Relaxed structures from a DFT study of one Zr atom on free-standing graphene with a 21.8° tilt boundary of pentagons and heptagons

They can include metastable forms and reference structures, such as a clean host or a free molecule. Learned potentials proposed many of the starting structures, and made any amorphous part.

A slab (C96Zr), relaxed in r2SCAN+rVV10:
97
Lattice="13.051 0 0 0 19.346 0 0 0 14" pbc="T T F"
C 2.874 0.004 5.948
C 3.733 18.222 5.987
C 3.725 1.105 6.212
C 5.08 18.618 6.295
C 5.078 0.705 6.397
C 3.243 2.375 6.522
C 3.255 16.989 6.47
C 6.086 17.619 6.519
C 0.938 17.947 6.539
C 1.526 19.343 6.465
C 11.611 0.717 6.602
C 10.264 1.102 6.609
C 0.946 1.389 6.572
C 7.462 1.378 6.641
C 6.078 1.706 6.605
C 12.607 1.705 6.643
C 1.833 2.526 6.596
C 4.211 15.946 6.629
C 5.612 16.256 6.602
C 1.829 16.823 6.563
C 12.601 17.629 6.612
C 7.459 17.954 6.604
C 10.264 18.234 6.589
C 11.609 18.62 6.589
C 8.025 19.342 6.594
C 9.406 19.341 6.584
C 9.775 2.372 6.69
C 8.362 2.514 6.71
C 5.604 3.066 6.693
C 12.128 3.081 6.727
C 4.198 3.389 6.696
C 1.376 3.865 6.743
C 6.523 15.181 6.723
C 1.378 15.479 6.709
C 7.907 15.473 6.728
C 10.732 15.928 6.714
C 12.126 16.255 6.69
C 8.365 16.816 6.667
C 9.774 16.962 6.654
C 10.733 3.406 6.756
C 7.902 3.857 6.79
C 6.517 4.146 6.798
C 13.041 4.157 6.787
C 3.731 4.721 6.827
C 10.259 4.731 6.841
C 2.314 4.931 6.829
C 4.674 13.546 6.847
C 6.057 13.83 6.821
C 12.581 13.829 6.835
C 2.317 14.412 6.785
C 8.843 14.401 6.799
C 3.739 14.625 6.771
C 10.261 14.602 6.793
C 13.043 15.183 6.751
C 8.84 4.93 6.855
C 6.052 5.501 6.88
C 12.578 5.509 6.872
C 4.667 5.792 6.898
C 11.195 5.802 6.893
C 1.841 6.258 6.921
C 8.366 6.254 6.927
C 0.446 6.586 6.928
C 6.969 6.578 6.937
C 9.323 12.043 6.943
C 4.214 12.197 6.926
C 10.738 12.186 6.92
C 0.449 12.756 6.896
C 6.973 12.753 6.891
C 1.845 13.087 6.883
C 8.369 13.077 6.878
C 11.197 13.533 6.852
C 4.21 7.143 6.961
C 10.736 7.149 6.953
C 2.797 7.291 6.984
C 9.322 7.29 6.979
C 6.497 7.953 6.981
C 13.024 7.959 6.976
C 5.104 8.28 6.982
C 11.629 8.284 6.974
C 2.313 8.565 7.04
C 8.836 8.562 7.032
C 7.483 8.947 7.021
C 0.961 8.952 7.024
C 3.165 9.671 7.044
C 4.551 9.67 7.003
C 9.688 9.667 7.033
C 11.076 9.668 6.995
C 0.962 10.392 7.015
C 7.484 10.387 7.009
C 2.315 10.78 7.025
C 8.836 10.772 7.014
C 5.106 11.059 6.961
C 11.631 11.053 6.957
C 6.499 11.381 6.954
C 13.025 11.383 6.956
C 2.8 12.051 6.952
Zr 3.462 18.993 8.052

A slab (C96Zr), relaxed in r2SCAN+rVV10:
97
Lattice="13.051 0 0 0 19.346 0 0 0 14" pbc="T T F"
C 10.255 18.247 5.963
C 11.624 18.639 6.017
C 9.407 0.01 6.089
C 9.768 16.966 6.121
C 12.625 17.629 6.128
C 1.507 0.003 6.22
C 2.893 0.002 6.208
C 8.016 0.007 6.184
C 5.093 0.726 6.232
C 11.619 0.724 6.172
C 3.744 1.109 6.223
C 10.263 1.106 6.178
C 10.733 15.93 6.236
C 12.143 16.258 6.211
C 8.352 16.831 6.233
C 0.964 17.964 6.229
C 7.466 17.963 6.219
C 3.743 18.241 6.223
C 5.092 18.625 6.229
C 0.95 1.389 6.254
C 7.473 1.382 6.271
C 6.076 1.712 6.285
C 12.611 1.716 6.263
C 3.256 2.38 6.284
C 9.778 2.379 6.301
C 1.843 2.521 6.302
C 8.367 2.518 6.322
C 5.604 3.086 6.343
C 12.132 3.081 6.349
C 4.21 3.413 6.348
C 0.011 15.172 6.34
C 1.388 15.473 6.338
C 7.904 15.479 6.339
C 4.213 15.932 6.336
C 5.603 16.26 6.32
C 1.85 16.825 6.282
C 3.258 16.968 6.279
C 6.073 17.636 6.26
C 10.735 3.408 6.374
C 1.382 3.868 6.378
C 7.907 3.866 6.398
C 6.522 4.16 6.405
C 13.049 4.159 6.405
C 3.738 4.739 6.421
C 10.264 4.735 6.45
C 2.318 4.938 6.433
C 6.059 13.831 6.449
C 12.59 13.83 6.426
C 2.323 14.404 6.411
C 8.842 14.408 6.404
C 3.741 14.606 6.408
C 10.263 14.6 6.385
C 6.521 15.184 6.374
C 8.843 4.935 6.457
C 6.058 5.513 6.467
C 12.583 5.512 6.474
C 4.673 5.807 6.476
C 11.199 5.805 6.495
C 1.844 6.263 6.506
C 8.37 6.262 6.522
C 0.449 6.588 6.52
C 6.976 6.589 6.524
C 4.214 7.155 6.536
C 4.216 12.188 6.529
C 10.741 12.191 6.53
C 0.453 12.754 6.497
C 6.976 12.755 6.508
C 1.848 13.08 6.488
C 8.37 13.083 6.496
C 4.676 13.537 6.465
C 11.198 13.538 6.45
C 10.74 7.154 6.551
C 2.8 7.296 6.559
C 9.325 7.296 6.575
C 6.501 7.962 6.569
C 13.026 7.961 6.568
C 5.107 8.287 6.564
C 11.632 8.286 6.572
C 2.313 8.567 6.619
C 8.839 8.567 6.631
C 0.961 8.952 6.611
C 7.488 8.952 6.618
C 3.166 9.672 6.627
C 4.553 9.672 6.591
C 9.691 9.673 6.638
C 11.077 9.673 6.598
C 0.961 10.392 6.608
C 7.488 10.393 6.615
C 2.315 10.777 6.616
C 8.84 10.779 6.626
C 5.107 11.055 6.56
C 11.632 11.057 6.561
C 6.502 11.383 6.562
C 13.028 11.381 6.557
C 2.803 12.046 6.551
C 9.326 12.05 6.559
Zr 11.17 17.562 8.037

A slab (C96Zr), relaxed in r2SCAN+rVV10:
97
Lattice="13.051 0 0 0 19.346 0 0 0 14" pbc="T T F"
C 11.604 0.722 6.116
C 11.604 18.623 6.117
C 1.519 0 6.205
C 2.919 0 6.242
C 9.396 0 6.191
C 10.235 1.108 6.184
C 12.606 1.722 6.224
C 12.606 17.623 6.225
C 10.235 18.238 6.185
C 8.005 0 6.299
C 5.098 0.725 6.31
C 3.752 1.107 6.278
C 0.956 1.39 6.26
C 3.26 2.387 6.344
C 9.77 2.376 6.306
C 3.26 16.959 6.345
C 9.77 16.97 6.308
C 0.956 17.956 6.261
C 3.752 18.239 6.278
C 5.098 18.621 6.31
C 7.468 1.382 6.352
C 6.076 1.714 6.366
C 1.863 2.543 6.355
C 8.36 2.518 6.371
C 5.606 3.089 6.416
C 12.126 3.099 6.355
C 4.214 3.418 6.417
C 10.736 3.415 6.376
C 1.391 3.872 6.425
C 7.906 3.867 6.449
C 13.048 4.166 6.434
C 13.048 15.179 6.436
C 1.391 15.473 6.426
C 4.214 15.927 6.418
C 10.736 15.931 6.378
C 12.126 16.247 6.357
C 5.606 16.256 6.417
C 1.863 16.802 6.356
C 8.36 16.827 6.372
C 6.076 17.631 6.367
C 7.468 17.963 6.353
C 6.523 4.162 6.47
C 3.74 4.742 6.487
C 10.266 4.737 6.472
C 2.324 4.944 6.49
C 8.843 4.938 6.495
C 6.06 5.517 6.531
C 12.586 5.514 6.509
C 4.678 5.811 6.543
C 11.202 5.806 6.526
C 4.678 13.534 6.545
C 11.202 13.539 6.528
C 6.06 13.829 6.532
C 12.586 13.831 6.511
C 2.324 14.401 6.492
C 8.843 14.407 6.497
C 3.74 14.603 6.489
C 10.266 14.608 6.474
C 6.523 15.183 6.472
C 7.906 15.478 6.451
C 1.847 6.267 6.562
C 8.373 6.262 6.566
C 0.454 6.593 6.568
C 6.978 6.592 6.579
C 4.219 7.156 6.6
C 10.745 7.156 6.59
C 2.804 7.3 6.62
C 9.33 7.298 6.615
C 6.504 7.962 6.625
C 13.032 7.961 6.618
C 5.113 8.288 6.627
C 11.637 8.288 6.617
C 11.084 9.673 6.646
C 5.113 11.057 6.628
C 11.637 11.058 6.618
C 6.504 11.383 6.626
C 13.032 11.384 6.619
C 2.804 12.046 6.621
C 9.33 12.047 6.617
C 4.219 12.189 6.601
C 10.745 12.19 6.592
C 0.454 12.752 6.57
C 6.978 12.754 6.58
C 1.848 13.078 6.564
C 8.373 13.083 6.568
C 2.319 8.569 6.68
C 8.846 8.568 6.674
C 0.967 8.954 6.667
C 7.492 8.957 6.667
C 3.172 9.673 6.692
C 4.557 9.673 6.656
C 9.697 9.673 6.682
C 0.967 10.391 6.668
C 7.492 10.389 6.668
C 2.319 10.776 6.68
C 8.846 10.777 6.675
Zr 12.941 0 7.884

A slab (C96Zr, net moment 2 μB), relaxed in r2SCAN+rVV10:
97
Lattice="13.051 0 0 0 19.346 0 0 0 14" pbc="T T F"
C 1.929 18.968 5.758
C 1.364 17.697 5.909
Zr 12.97 19.218 6.18
C 3.127 19.259 6.378
C 2.024 16.652 6.584
C 3.922 18.173 6.73
C 3.407 16.88 6.83
C 3.774 1.087 6.879
C 1.433 15.45 7.111
C 3.217 2.329 7.205
C 5.171 18.61 7.213
C 5.104 0.72 7.252
C 4.282 15.907 7.327
C 0.81 1.492 7.428
C 1.78 2.53 7.391
C 2.342 14.396 7.402
C 0.026 15.238 7.387
C 4.16 3.368 7.507
C 3.769 14.597 7.474
C 6.043 1.701 7.597
C 5.562 3.073 7.612
C 1.352 3.877 7.646
C 0.458 12.784 7.63
C 1.854 13.091 7.624
C 12.604 13.882 7.57
C 5.641 16.257 7.572
C 12.138 16.319 7.633
C 6.106 17.641 7.574
C 6.472 4.155 7.75
C 3.7 4.708 7.665
C 2.284 4.941 7.692
C 13.026 11.411 7.744
C 4.686 13.539 7.691
C 11.217 13.576 7.707
C 12.509 17.713 7.699
C 7.427 1.384 7.843
C 12.546 1.798 7.846
C 7.857 3.874 7.837
C 13.012 4.186 7.775
C 6.019 5.513 7.772
C 12.553 5.538 7.81
C 4.633 5.789 7.76
C 11.165 5.827 7.839
C 1.818 6.27 7.792
C 8.33 6.278 7.831
C 0.424 6.608 7.81
C 6.937 6.596 7.819
C 4.185 7.147 7.828
C 10.713 7.175 7.828
C 9.295 7.311 7.833
C 6.476 7.972 7.841
C 13.007 7.982 7.834
C 11.611 8.307 7.818
C 8.821 8.583 7.841
C 9.679 9.687 7.833
C 11.067 9.693 7.809
C 0.953 10.416 7.845
C 8.836 10.795 7.844
C 5.103 11.061 7.841
C 11.63 11.081 7.765
C 6.497 11.393 7.847
C 2.802 12.057 7.775
C 9.334 12.066 7.821
C 4.216 12.193 7.777
C 10.749 12.22 7.765
C 6.982 12.766 7.833
C 8.376 13.098 7.833
C 6.067 13.837 7.767
C 8.855 14.424 7.84
C 10.278 14.637 7.788
C 6.539 15.189 7.76
C 10.755 15.964 7.848
C 8.313 2.527 7.913
C 12.062 3.149 7.87
C 10.674 3.449 7.927
C 10.212 4.767 7.872
C 8.79 4.953 7.853
C 2.773 7.303 7.851
C 5.079 8.286 7.853
C 2.295 8.578 7.909
C 0.943 8.973 7.875
C 7.466 8.966 7.853
C 3.15 9.681 7.917
C 4.537 9.674 7.879
C 7.482 10.407 7.859
C 2.306 10.792 7.876
C 7.917 15.488 7.853
C 8.365 16.838 7.939
C 7.472 17.971 7.865
C 7.991 0.012 7.973
C 9.726 2.398 8.005
C 9.778 16.985 8.044
C 11.577 0.763 8.065
C 10.217 1.133 8.136
C 11.574 18.633 8.135
C 9.366 0.021 8.204
C 10.209 18.26 8.242
